Relaxed structures from a DFT study of these cases:
- a single Mo adatom on bare ZrN(100)
- a 2-atom Mo cluster on bare ZrN(100)
- a 3-atom Mo cluster on bare ZrN(100)
- a 4-atom Mo cluster on bare ZrN(100)
- a 5-atom Mo cluster on bare ZrN(100)
- a 6-atom Mo cluster on bare ZrN(100)

They can include metastable forms and reference structures, such as a clean host or a free molecule. Learned potentials proposed many of the starting structures, and made any amorphous part.

A slab (Mo4N52Zr52, net moment 1.9 μB), relaxed in PBEsol with the first 52 atoms held:
108
Lattice="11.6696 0 0 0 11.6696 0 0 0 25.4" pbc="T T F"
N 0 0 2
Zr 2.244 0.449 2
N 4.488 0.898 2
Zr 6.732 1.346 2
N 8.977 1.795 2
Zr 11.221 2.244 2
N 1.795 2.693 2
Zr 4.04 3.142 2
N 6.284 3.591 2
Zr 8.528 4.04 2
N 10.772 4.488 2
Zr 1.346 4.937 2
N 3.591 5.386 2
Zr 5.835 5.835 2
N 8.079 6.284 2
Zr 10.323 6.732 2
N 0.898 7.181 2
Zr 3.142 7.63 2
N 5.386 8.079 2
Zr 7.63 8.528 2
N 9.874 8.977 2
Zr 0.449 9.425 2
N 2.693 9.874 2
Zr 4.937 10.323 2
N 7.181 10.772 2
Zr 9.425 11.221 2
Zr 0 0 4.289
N 2.244 0.449 4.289
Zr 4.488 0.898 4.289
N 6.732 1.346 4.289
Zr 8.977 1.795 4.289
N 11.221 2.244 4.289
Zr 1.795 2.693 4.289
N 4.04 3.142 4.289
Zr 6.284 3.591 4.289
N 8.528 4.04 4.289
Zr 10.772 4.488 4.289
N 1.346 4.937 4.289
Zr 3.591 5.386 4.289
N 5.835 5.835 4.289
Zr 8.079 6.284 4.289
N 10.323 6.732 4.289
Zr 0.898 7.181 4.289
N 3.142 7.63 4.289
Zr 5.386 8.079 4.289
N 7.63 8.528 4.289
Zr 9.874 8.977 4.289
N 0.449 9.425 4.289
Zr 2.693 9.874 4.289
N 4.937 10.323 4.289
Zr 7.181 10.772 4.289
N 9.425 11.221 4.289
Zr 2.252 0.456 6.549
N 6.284 3.591 6.452
Zr 10.315 6.725 6.549
Zr 3.145 7.622 6.545
Zr 0.449 9.425 6.543
Zr 9.422 11.229 6.545
N 0.006 -0.001 6.582
N 4.489 0.892 6.617
Zr 6.737 1.322 6.567
N 8.982 1.794 6.617
Zr 11.224 2.248 6.56
N 1.786 2.691 6.606
Zr 4.013 3.138 6.573
Zr 8.554 4.044 6.573
N 10.781 4.49 6.606
Zr 1.344 4.934 6.56
N 3.585 5.387 6.617
Zr 5.83 5.859 6.567
N 8.079 6.289 6.617
N 0.892 7.182 6.582
N 5.383 8.087 6.6
Zr 7.631 8.532 6.557
N 9.877 8.98 6.581
N 2.69 9.871 6.581
Zr 4.937 10.319 6.557
N 7.184 10.764 6.6
Zr 6.284 3.591 8.616
Zr 0.877 7.197 8.732
Zr 9.891 8.996 8.73
Zr 2.676 9.855 8.73
Zr 0.021 11.654 8.732
Zr 4.441 0.82 8.848
N 6.736 1.343 8.767
Zr 9.053 1.747 8.849
Zr 1.759 2.678 8.788
N 4.046 3.141 8.793
N 8.522 4.04 8.793
Zr 10.809 4.503 8.788
Zr 3.514 5.434 8.849
N 5.832 5.838 8.767
Zr 8.126 6.361 8.848
Zr 5.37 8.12 8.777
Zr 7.197 10.731 8.777
N 2.235 0.427 8.869
N 11.239 2.23 8.882
N 1.328 4.951 8.882
N 10.332 6.755 8.87
N 3.118 7.64 8.862
N 7.644 8.546 8.877
N 0.449 9.425 8.869
N 4.923 10.305 8.877
N 9.449 11.211 8.862
Mo 6.635 1.849 10.709
Mo 4.629 3.258 10.738
Mo 7.939 3.924 10.738
Mo 5.932 5.333 10.71

A slab (Mo4N52Zr52, net moment 2.9 μB), relaxed in RPBE with the first 52 atoms held:
108
Lattice="11.6696 0 0 0 11.6696 0 0 0 25.4" pbc="T T F"
N 0 0 2
Zr 2.244 0.449 2
N 4.488 0.898 2
Zr 6.732 1.346 2
N 8.977 1.795 2
Zr 11.221 2.244 2
N 1.795 2.693 2
Zr 4.04 3.142 2
N 6.284 3.591 2
Zr 8.528 4.04 2
N 10.772 4.488 2
Zr 1.346 4.937 2
N 3.591 5.386 2
Zr 5.835 5.835 2
N 8.079 6.284 2
Zr 10.323 6.732 2
N 0.898 7.181 2
Zr 3.142 7.63 2
N 5.386 8.079 2
Zr 7.63 8.528 2
N 9.874 8.977 2
Zr 0.449 9.425 2
N 2.693 9.874 2
Zr 4.937 10.323 2
N 7.181 10.772 2
Zr 9.425 11.221 2
Zr 0 0 4.289
N 2.244 0.449 4.289
Zr 4.488 0.898 4.289
N 6.732 1.346 4.289
Zr 8.977 1.795 4.289
N 11.221 2.244 4.289
Zr 1.795 2.693 4.289
N 4.04 3.142 4.289
Zr 6.284 3.591 4.289
N 8.528 4.04 4.289
Zr 10.772 4.488 4.289
N 1.346 4.937 4.289
Zr 3.591 5.386 4.289
N 5.835 5.835 4.289
Zr 8.079 6.284 4.289
N 10.323 6.732 4.289
Zr 0.898 7.181 4.289
N 3.142 7.63 4.289
Zr 5.386 8.079 4.289
N 7.63 8.528 4.289
Zr 9.874 8.977 4.289
N 0.449 9.425 4.289
Zr 2.693 9.874 4.289
N 4.937 10.323 4.289
Zr 7.181 10.772 4.289
N 9.425 11.221 4.289
Zr 2.23 0.466 6.607
N 4.488 0.901 6.644
Zr 6.747 1.346 6.61
Zr 4.018 3.146 6.607
Zr 8.55 4.036 6.607
Zr 5.82 5.836 6.61
N 8.079 6.281 6.644
Zr 10.338 6.716 6.607
Zr 3.131 7.614 6.61
N 5.376 8.076 6.627
Zr 7.626 8.532 6.612
N 9.874 8.974 6.648
Zr 0.449 9.425 6.613
N 2.694 9.877 6.648
Zr 4.941 10.319 6.612
N 7.191 10.775 6.627
Zr 9.436 11.237 6.61
N 0.004 0.001 6.691
N 8.982 1.8 6.688
Zr 11.23 2.256 6.667
N 1.799 2.691 6.684
N 6.284 3.591 6.653
N 10.769 4.491 6.684
Zr 1.338 4.925 6.667
N 3.585 5.382 6.688
N 0.894 7.18 6.691
Zr 4.514 0.879 8.826
N 11.204 2.219 8.818
Zr 6.284 3.591 8.835
N 1.363 4.962 8.818
Zr 8.053 6.303 8.826
Zr 5.393 8.093 8.825
Zr 9.845 8.979 8.832
Zr 2.723 9.872 8.832
Zr 7.174 10.758 8.825
N 2.29 0.416 8.911
N 4.087 3.111 8.914
N 8.48 4.07 8.914
N 10.277 6.765 8.911
N 3.156 7.654 8.937
N 9.411 11.197 8.937
N 6.737 1.353 9.007
Zr 8.945 1.781 8.953
Zr 3.623 5.4 8.953
N 5.83 5.828 9.007
Zr 0.891 7.216 8.957
N 7.634 8.533 9.005
N 0.449 9.425 9.014
N 4.934 10.318 9.006
Zr 0.007 11.634 8.957
Zr 1.83 2.67 9.065
Zr 10.737 4.511 9.066
Mo 11.273 2.323 10.921
Mo 1.293 4.859 10.921
Mo 1.393 2.958 12.484
Mo 11.175 4.224 12.485

A slab (Mo4N52Zr52, net moment 1.6 μB), relaxed in PBEsol with the first 52 atoms held:
108
Lattice="11.6696 0 0 0 11.6696 0 0 0 25.4" pbc="T T F"
N 0 0 2
Zr 2.244 0.449 2
N 4.488 0.898 2
Zr 6.732 1.346 2
N 8.977 1.795 2
Zr 11.221 2.244 2
N 1.795 2.693 2
Zr 4.04 3.142 2
N 6.284 3.591 2
Zr 8.528 4.04 2
N 10.772 4.488 2
Zr 1.346 4.937 2
N 3.591 5.386 2
Zr 5.835 5.835 2
N 8.079 6.284 2
Zr 10.323 6.732 2
N 0.898 7.181 2
Zr 3.142 7.63 2
N 5.386 8.079 2
Zr 7.63 8.528 2
N 9.874 8.977 2
Zr 0.449 9.425 2
N 2.693 9.874 2
Zr 4.937 10.323 2
N 7.181 10.772 2
Zr 9.425 11.221 2
Zr 0 0 4.289
N 2.244 0.449 4.289
Zr 4.488 0.898 4.289
N 6.732 1.346 4.289
Zr 8.977 1.795 4.289
N 11.221 2.244 4.289
Zr 1.795 2.693 4.289
N 4.04 3.142 4.289
Zr 6.284 3.591 4.289
N 8.528 4.04 4.289
Zr 10.772 4.488 4.289
N 1.346 4.937 4.289
Zr 3.591 5.386 4.289
N 5.835 5.835 4.289
Zr 8.079 6.284 4.289
N 10.323 6.732 4.289
Zr 0.898 7.181 4.289
N 3.142 7.63 4.289
Zr 5.386 8.079 4.289
N 7.63 8.528 4.289
Zr 9.874 8.977 4.289
N 0.449 9.425 4.289
Zr 2.693 9.874 4.289
N 4.937 10.323 4.289
Zr 7.181 10.772 4.289
N 9.425 11.221 4.289
Zr 6.745 1.346 6.55
Zr 5.822 5.835 6.55
Zr 7.627 8.531 6.548
Zr 4.94 10.32 6.548
Zr 2.229 0.467 6.551
N 4.489 0.899 6.587
N 8.978 1.799 6.621
Zr 11.23 2.258 6.593
N 1.8 2.69 6.618
Zr 4.016 3.146 6.55
N 6.284 3.591 6.593
Zr 8.551 4.035 6.55
N 10.767 4.492 6.618
Zr 1.337 4.923 6.593
N 3.589 5.382 6.621
N 8.078 6.282 6.587
Zr 10.338 6.714 6.551
N 0.894 7.183 6.623
Zr 3.131 7.612 6.553
N 5.378 8.078 6.574
N 9.873 8.974 6.589
Zr 0.449 9.425 6.554
N 2.694 9.877 6.589
N 7.189 10.773 6.574
Zr 9.436 11.239 6.553
N 0.004 11.668 6.623
Zr 4.508 0.883 8.728
N 11.201 2.215 8.704
Zr 6.284 3.591 8.734
N 1.366 4.966 8.704
Zr 8.06 6.299 8.728
Zr 5.388 8.091 8.724
Zr 9.849 8.98 8.731
Zr 2.718 9.871 8.731
Zr 7.179 10.76 8.724
N 2.292 0.412 8.808
Zr 8.946 1.782 8.834
N 4.092 3.111 8.811
N 8.476 4.071 8.811
Zr 3.621 5.399 8.834
N 10.275 6.769 8.808
Zr 0.894 7.214 8.837
N 3.162 7.659 8.831
N 9.406 11.192 8.831
Zr 0.004 11.637 8.837
N 6.737 1.351 8.882
Zr 1.826 2.673 8.934
Zr 10.741 4.508 8.934
N 5.831 5.83 8.882
N 7.632 8.533 8.878
N 0.449 9.425 8.887
N 4.935 10.318 8.878
Mo 11.272 2.322 10.741
Mo 1.295 4.86 10.741
Mo 1.385 2.966 12.256
Mo 11.184 4.214 12.257

A slab (Mo5N52Zr52, net moment 3.1 μB), relaxed in r2SCAN+rVV10 with the first 52 atoms held:
109
Lattice="11.6696 0 0 0 11.6696 0 0 0 25.4" pbc="T T F"
N 0 0 2
Zr 2.244 0.449 2
N 4.488 0.898 2
Zr 6.732 1.346 2
N 8.977 1.795 2
Zr 11.221 2.244 2
N 1.795 2.693 2
Zr 4.04 3.142 2
N 6.284 3.591 2
Zr 8.528 4.04 2
N 10.772 4.488 2
Zr 1.346 4.937 2
N 3.591 5.386 2
Zr 5.835 5.835 2
N 8.079 6.284 2
Zr 10.323 6.732 2
N 0.898 7.181 2
Zr 3.142 7.63 2
N 5.386 8.079 2
Zr 7.63 8.528 2
N 9.874 8.977 2
Zr 0.449 9.425 2
N 2.693 9.874 2
Zr 4.937 10.323 2
N 7.181 10.772 2
Zr 9.425 11.221 2
Zr 0 0 4.289
N 2.244 0.449 4.289
Zr 4.488 0.898 4.289
N 6.732 1.346 4.289
Zr 8.977 1.795 4.289
N 11.221 2.244 4.289
Zr 1.795 2.693 4.289
N 4.04 3.142 4.289
Zr 6.284 3.591 4.289
N 8.528 4.04 4.289
Zr 10.772 4.488 4.289
N 1.346 4.937 4.289
Zr 3.591 5.386 4.289
N 5.835 5.835 4.289
Zr 8.079 6.284 4.289
N 10.323 6.732 4.289
Zr 0.898 7.181 4.289
N 3.142 7.63 4.289
Zr 5.386 8.079 4.289
N 7.63 8.528 4.289
Zr 9.874 8.977 4.289
N 0.449 9.425 4.289
Zr 2.693 9.874 4.289
N 4.937 10.323 4.289
Zr 7.181 10.772 4.289
N 9.425 11.221 4.289
Zr 4.033 3.139 6.542
N 0.892 7.179 6.499
N 11.666 0 6.64
Zr 2.233 0.442 6.581
N 4.488 0.897 6.619
Zr 6.734 1.367 6.567
N 8.973 1.799 6.612
Zr 11.212 2.242 6.581
N 1.789 2.683 6.639
N 6.275 3.601 6.646
Zr 8.524 4.056 6.575
N 10.765 4.489 6.646
Zr 1.342 4.915 6.582
N 3.598 5.375 6.594
Zr 10.286 6.729 6.604
Zr 3.172 7.636 6.555
N 5.402 8.085 6.623
Zr 7.631 8.52 6.565
Zr 0.456 9.439 6.603
N 2.693 9.877 6.632
Zr 4.927 10.314 6.556
N 7.181 10.778 6.619
Zr 9.438 11.215 6.573
Zr 5.835 5.848 6.66
N 8.065 6.29 6.675
N 9.876 8.977 6.654
Zr 0.931 7.178 8.704
N 3.148 7.634 8.698
Zr 11.651 0.027 8.841
Zr 4.492 0.917 8.78
Zr 8.962 1.783 8.784
Zr 1.784 2.624 8.836
N 4.024 3.085 8.843
Zr 6.291 3.561 8.84
N 1.327 4.913 8.844
N 10.318 6.733 8.815
N 7.639 8.596 8.846
Zr 7.178 10.82 8.774
N 2.256 0.452 8.937
N 6.724 1.357 8.93
N 11.197 2.23 8.932
N 8.514 4.031 8.896
Zr 10.727 4.414 8.891
Zr 3.593 5.253 8.883
N 5.799 5.857 8.873
Zr 8.053 6.29 8.94
Zr 5.425 8.147 8.934
Zr 9.828 9.034 8.902
N 0.461 9.412 8.873
Zr 2.734 9.95 8.883
N 4.953 10.369 8.87
N 9.406 11.233 8.911
Mo 3.036 7.409 10.702
Mo 1.259 5.609 10.841
Mo 5.238 6.202 10.82
Mo 10.796 6.819 10.82
Mo 0.606 8.672 10.866

A slab (Mo5N52Zr52), relaxed in r2SCAN+rVV10 with the first 52 atoms held:
109
Lattice="11.6696 0 0 0 11.6696 0 0 0 25.4" pbc="T T F"
N 0 0 2
Zr 2.244 0.449 2
N 4.488 0.898 2
Zr 6.732 1.346 2
N 8.977 1.795 2
Zr 11.221 2.244 2
N 1.795 2.693 2
Zr 4.04 3.142 2
N 6.284 3.591 2
Zr 8.528 4.04 2
N 10.772 4.488 2
Zr 1.346 4.937 2
N 3.591 5.386 2
Zr 5.835 5.835 2
N 8.079 6.284 2
Zr 10.323 6.732 2
N 0.898 7.181 2
Zr 3.142 7.63 2
N 5.386 8.079 2
Zr 7.63 8.528 2
N 9.874 8.977 2
Zr 0.449 9.425 2
N 2.693 9.874 2
Zr 4.937 10.323 2
N 7.181 10.772 2
Zr 9.425 11.221 2
Zr 0 0 4.289
N 2.244 0.449 4.289
Zr 4.488 0.898 4.289
N 6.732 1.346 4.289
Zr 8.977 1.795 4.289
N 11.221 2.244 4.289
Zr 1.795 2.693 4.289
N 4.04 3.142 4.289
Zr 6.284 3.591 4.289
N 8.528 4.04 4.289
Zr 10.772 4.488 4.289
N 1.346 4.937 4.289
Zr 3.591 5.386 4.289
N 5.835 5.835 4.289
Zr 8.079 6.284 4.289
N 10.323 6.732 4.289
Zr 0.898 7.181 4.289
N 3.142 7.63 4.289
Zr 5.386 8.079 4.289
N 7.63 8.528 4.289
Zr 9.874 8.977 4.289
N 0.449 9.425 4.289
Zr 2.693 9.874 4.289
N 4.937 10.323 4.289
Zr 7.181 10.772 4.289
N 9.425 11.221 4.289
N 8.079 6.284 6.548
N 11.667 0.004 6.619
Zr 2.244 0.449 6.562
N 4.491 0.894 6.619
Zr 6.74 1.344 6.578
Zr 11.21 2.258 6.566
N 1.8 2.696 6.618
Zr 4.053 3.154 6.565
N 6.285 3.584 6.619
Zr 8.529 4.027 6.613
N 10.778 4.49 6.616
Zr 1.35 4.943 6.579
Zr 5.822 5.835 6.614
Zr 10.336 6.733 6.613
Zr 3.139 7.624 6.579
N 5.38 8.078 6.616
Zr 7.629 8.541 6.614
N 9.873 8.983 6.619
Zr 0.436 9.414 6.565
N 2.688 9.872 6.618
Zr 4.948 10.309 6.566
Zr 9.418 11.224 6.578
N 8.977 1.79 6.656
N 3.586 5.386 6.655
N 0.902 7.182 6.655
N 7.181 10.777 6.656
Zr 0.02 0.025 8.777
Zr 4.468 0.873 8.777
Zr 1.82 2.673 8.777
N 8.53 4.035 8.792
N 5.831 5.833 8.792
Zr 8.079 6.284 8.791
N 10.328 6.734 8.792
N 7.628 8.533 8.792
Zr 2.668 9.895 8.777
N 2.244 0.449 8.915
N 6.712 1.32 8.896
Zr 8.992 1.778 8.886
N 11.252 2.231 8.88
N 4.029 3.113 8.879
Zr 6.238 3.517 8.895
Zr 10.849 4.441 8.893
N 1.376 4.917 8.897
Zr 3.572 5.375 8.886
Zr 0.916 7.192 8.886
N 3.113 7.65 8.897
Zr 5.309 8.127 8.893
Zr 9.92 9.05 8.895
N 0.459 9.454 8.879
N 4.906 10.336 8.88
Zr 7.166 10.79 8.886
N 9.446 11.248 8.896
Mo 8.464 4.402 10.821
Mo 6.197 5.909 10.82
Mo 9.961 6.658 10.819
Mo 7.693 8.164 10.821
Mo 8.079 6.283 12.324

A slab (Mo5N52Zr52), relaxed in r2SCAN+rVV10 with the first 52 atoms held:
109
Lattice="11.6696 0 0 0 11.6696 0 0 0 25.4" pbc="T T F"
N 0 0 2
Zr 2.244 0.449 2
N 4.488 0.898 2
Zr 6.732 1.346 2
N 8.977 1.795 2
Zr 11.221 2.244 2
N 1.795 2.693 2
Zr 4.04 3.142 2
N 6.284 3.591 2
Zr 8.528 4.04 2
N 10.772 4.488 2
Zr 1.346 4.937 2
N 3.591 5.386 2
Zr 5.835 5.835 2
N 8.079 6.284 2
Zr 10.323 6.732 2
N 0.898 7.181 2
Zr 3.142 7.63 2
N 5.386 8.079 2
Zr 7.63 8.528 2
N 9.874 8.977 2
Zr 0.449 9.425 2
N 2.693 9.874 2
Zr 4.937 10.323 2
N 7.181 10.772 2
Zr 9.425 11.221 2
Zr 0 0 4.289
N 2.244 0.449 4.289
Zr 4.488 0.898 4.289
N 6.732 1.346 4.289
Zr 8.977 1.795 4.289
N 11.221 2.244 4.289
Zr 1.795 2.693 4.289
N 4.04 3.142 4.289
Zr 6.284 3.591 4.289
N 8.528 4.04 4.289
Zr 10.772 4.488 4.289
N 1.346 4.937 4.289
Zr 3.591 5.386 4.289
N 5.835 5.835 4.289
Zr 8.079 6.284 4.289
N 10.323 6.732 4.289
Zr 0.898 7.181 4.289
N 3.142 7.63 4.289
Zr 5.386 8.079 4.289
N 7.63 8.528 4.289
Zr 9.874 8.977 4.289
N 0.449 9.425 4.289
Zr 2.693 9.874 4.289
N 4.937 10.323 4.289
Zr 7.181 10.772 4.289
N 9.425 11.221 4.289
N 3.591 5.386 6.547
Zr 2.25 0.446 6.578
Zr 6.721 1.359 6.565
N 8.98 1.798 6.619
Zr 11.234 2.255 6.566
N 1.797 2.688 6.614
Zr 4.04 3.129 6.613
N 6.289 3.592 6.618
Zr 8.53 4.047 6.578
Zr 1.333 4.936 6.614
Zr 5.848 5.837 6.614
Zr 10.321 6.725 6.578
N 0.892 7.18 6.618
Zr 3.141 7.643 6.613
N 5.385 8.084 6.614
Zr 7.617 8.517 6.566
N 9.87 8.974 6.619
Zr 0.461 9.412 6.565
Zr 4.931 10.326 6.579
N 7.179 10.777 6.618
Zr 9.425 11.221 6.562
N 0.003 11.665 6.618
N 4.489 0.892 6.656
N 10.767 4.488 6.656
N 8.084 6.284 6.656
N 2.693 9.879 6.656
Zr 9 1.775 8.778
N 4.042 3.137 8.793
N 1.341 4.936 8.794
Zr 3.591 5.386 8.789
N 5.841 5.837 8.794
N 3.14 7.635 8.793
Zr 9.851 8.997 8.778
Zr 7.201 10.796 8.778
Zr 11.649 11.645 8.778
N 2.224 0.42 8.897
Zr 4.5 0.878 8.884
N 6.761 1.336 8.879
N 11.207 2.214 8.881
Zr 1.747 2.615 8.891
Zr 6.357 3.545 8.893
N 8.554 4.019 8.896
Zr 10.753 4.472 8.884
Zr 8.098 6.3 8.884
N 10.297 6.753 8.896
Zr 0.824 7.227 8.893
Zr 5.434 8.156 8.891
N 7.644 8.558 8.88
N 0.421 9.436 8.879
Zr 2.681 9.894 8.884
N 4.957 10.352 8.897
N 9.425 11.221 8.915
Mo 3.963 3.508 10.822
Mo 1.716 5 10.822
Mo 5.466 5.772 10.822
Mo 3.218 7.264 10.822
Mo 3.591 5.386 12.334

A slab (Mo5N52Zr52, net moment 2.1 μB), relaxed in RPBE with the first 52 atoms held:
109
Lattice="11.6696 0 0 0 11.6696 0 0 0 25.4" pbc="T T F"
N 0 0 2
Zr 2.244 0.449 2
N 4.488 0.898 2
Zr 6.732 1.346 2
N 8.977 1.795 2
Zr 11.221 2.244 2
N 1.795 2.693 2
Zr 4.04 3.142 2
N 6.284 3.591 2
Zr 8.528 4.04 2
N 10.772 4.488 2
Zr 1.346 4.937 2
N 3.591 5.386 2
Zr 5.835 5.835 2
N 8.079 6.284 2
Zr 10.323 6.732 2
N 0.898 7.181 2
Zr 3.142 7.63 2
N 5.386 8.079 2
Zr 7.63 8.528 2
N 9.874 8.977 2
Zr 0.449 9.425 2
N 2.693 9.874 2
Zr 4.937 10.323 2
N 7.181 10.772 2
Zr 9.425 11.221 2
Zr 0 0 4.289
N 2.244 0.449 4.289
Zr 4.488 0.898 4.289
N 6.732 1.346 4.289
Zr 8.977 1.795 4.289
N 11.221 2.244 4.289
Zr 1.795 2.693 4.289
N 4.04 3.142 4.289
Zr 6.284 3.591 4.289
N 8.528 4.04 4.289
Zr 10.772 4.488 4.289
N 1.346 4.937 4.289
Zr 3.591 5.386 4.289
N 5.835 5.835 4.289
Zr 8.079 6.284 4.289
N 10.323 6.732 4.289
Zr 0.898 7.181 4.289
N 3.142 7.63 4.289
Zr 5.386 8.079 4.289
N 7.63 8.528 4.289
Zr 9.874 8.977 4.289
N 0.449 9.425 4.289
Zr 2.693 9.874 4.289
N 4.937 10.323 4.289
Zr 7.181 10.772 4.289
N 9.425 11.221 4.289
N 0.893 7.178 6.539
Zr 2.234 0.441 6.623
N 4.488 0.898 6.641
Zr 6.734 1.364 6.603
N 8.973 1.797 6.634
Zr 11.213 2.241 6.623
Zr 4.033 3.14 6.581
Zr 8.525 4.05 6.618
Zr 1.342 4.917 6.625
N 3.596 5.376 6.625
Zr 10.292 6.729 6.644
Zr 3.168 7.634 6.596
Zr 7.632 8.526 6.601
Zr 0.456 9.438 6.648
Zr 4.928 10.316 6.593
N 7.181 10.779 6.639
Zr 9.437 11.218 6.613
N 11.667 0 6.661
N 1.789 2.683 6.661
N 6.274 3.6 6.668
N 10.767 4.49 6.675
Zr 5.831 5.846 6.703
N 8.064 6.29 6.695
N 5.4 8.083 6.653
N 9.876 8.977 6.686
N 2.694 9.875 6.658
Zr 4.491 0.916 8.829
Zr 8.962 1.786 8.836
Zr 0.922 7.177 8.768
N 3.152 7.628 8.769
Zr 7.18 10.821 8.823
Zr 11.651 0.031 8.887
Zr 1.785 2.621 8.884
N 4.026 3.084 8.927
Zr 6.292 3.555 8.887
Zr 10.725 4.409 8.941
N 1.326 4.912 8.946
Zr 3.588 5.253 8.931
N 10.307 6.732 8.909
N 7.638 8.597 8.928
Zr 9.824 9.039 8.948
Zr 2.738 9.952 8.931
N 4.957 10.368 8.947
N 2.256 0.452 9.022
N 6.725 1.357 9.003
N 11.198 2.227 9.013
N 8.51 4.031 8.992
N 5.801 5.856 8.958
Zr 8.055 6.285 8.954
Zr 5.434 8.156 8.984
N 0.461 9.416 8.985
N 9.408 11.236 8.992
Mo 3.076 7.405 10.783
Mo 5.257 6.197 10.919
Mo 10.804 6.819 10.939
Mo 1.262 5.621 10.953
Mo 0.622 8.652 10.981

A slab (Mo5N52Zr52, net moment 0.6 μB), relaxed in PBEsol with the first 52 atoms held:
109
Lattice="11.6696 0 0 0 11.6696 0 0 0 25.4" pbc="T T F"
N 0 0 2
Zr 2.244 0.449 2
N 4.488 0.898 2
Zr 6.732 1.346 2
N 8.977 1.795 2
Zr 11.221 2.244 2
N 1.795 2.693 2
Zr 4.04 3.142 2
N 6.284 3.591 2
Zr 8.528 4.04 2
N 10.772 4.488 2
Zr 1.346 4.937 2
N 3.591 5.386 2
Zr 5.835 5.835 2
N 8.079 6.284 2
Zr 10.323 6.732 2
N 0.898 7.181 2
Zr 3.142 7.63 2
N 5.386 8.079 2
Zr 7.63 8.528 2
N 9.874 8.977 2
Zr 0.449 9.425 2
N 2.693 9.874 2
Zr 4.937 10.323 2
N 7.181 10.772 2
Zr 9.425 11.221 2
Zr 0 0 4.289
N 2.244 0.449 4.289
Zr 4.488 0.898 4.289
N 6.732 1.346 4.289
Zr 8.977 1.795 4.289
N 11.221 2.244 4.289
Zr 1.795 2.693 4.289
N 4.04 3.142 4.289
Zr 6.284 3.591 4.289
N 8.528 4.04 4.289
Zr 10.772 4.488 4.289
N 1.346 4.937 4.289
Zr 3.591 5.386 4.289
N 5.835 5.835 4.289
Zr 8.079 6.284 4.289
N 10.323 6.732 4.289
Zr 0.898 7.181 4.289
N 3.142 7.63 4.289
Zr 5.386 8.079 4.289
N 7.63 8.528 4.289
Zr 9.874 8.977 4.289
N 0.449 9.425 4.289
Zr 2.693 9.874 4.289
N 4.937 10.323 4.289
Zr 7.181 10.772 4.289
N 9.425 11.221 4.289
Zr 6.732 1.365 6.543
Zr 4.032 3.141 6.527
N 0.893 7.179 6.467
Zr 3.171 7.638 6.533
Zr 7.634 8.527 6.547
Zr 4.928 10.315 6.538
N 11.666 0.006 6.603
Zr 2.235 0.438 6.56
N 4.49 0.899 6.585
N 8.973 1.794 6.582
Zr 11.213 2.243 6.558
N 1.789 2.676 6.601
N 6.275 3.598 6.609
Zr 8.525 4.052 6.558
N 10.764 4.488 6.614
Zr 1.342 4.911 6.568
N 3.596 5.376 6.561
Zr 5.83 5.846 6.635
N 8.064 6.29 6.63
Zr 10.292 6.729 6.582
N 5.403 8.085 6.592
N 9.877 8.978 6.622
Zr 0.455 9.443 6.59
N 2.695 9.879 6.596
N 7.182 10.782 6.585
Zr 9.438 11.215 6.552
Zr 0.932 7.179 8.638
Zr 4.49 0.918 8.73
Zr 8.962 1.788 8.736
N 3.151 7.63 8.67
Zr 7.181 10.816 8.726
Zr 11.652 0.03 8.781
Zr 1.789 2.621 8.779
N 4.025 3.079 8.825
Zr 6.287 3.56 8.781
Zr 10.726 4.41 8.83
N 1.322 4.919 8.842
Zr 3.582 5.245 8.809
Zr 8.056 6.286 8.832
N 10.309 6.732 8.805
N 7.639 8.6 8.832
Zr 9.825 9.038 8.834
Zr 2.739 9.954 8.815
N 4.959 10.371 8.837
N 2.255 0.454 8.896
N 6.727 1.359 8.873
N 11.197 2.223 8.886
N 8.51 4.03 8.878
N 5.792 5.862 8.857
Zr 5.435 8.16 8.863
N 0.466 9.405 8.89
N 9.408 11.239 8.872
Mo 3.066 7.394 10.631
Mo 1.264 5.636 10.783
Mo 5.227 6.193 10.761
Mo 10.836 6.818 10.777
Mo 0.642 8.628 10.815
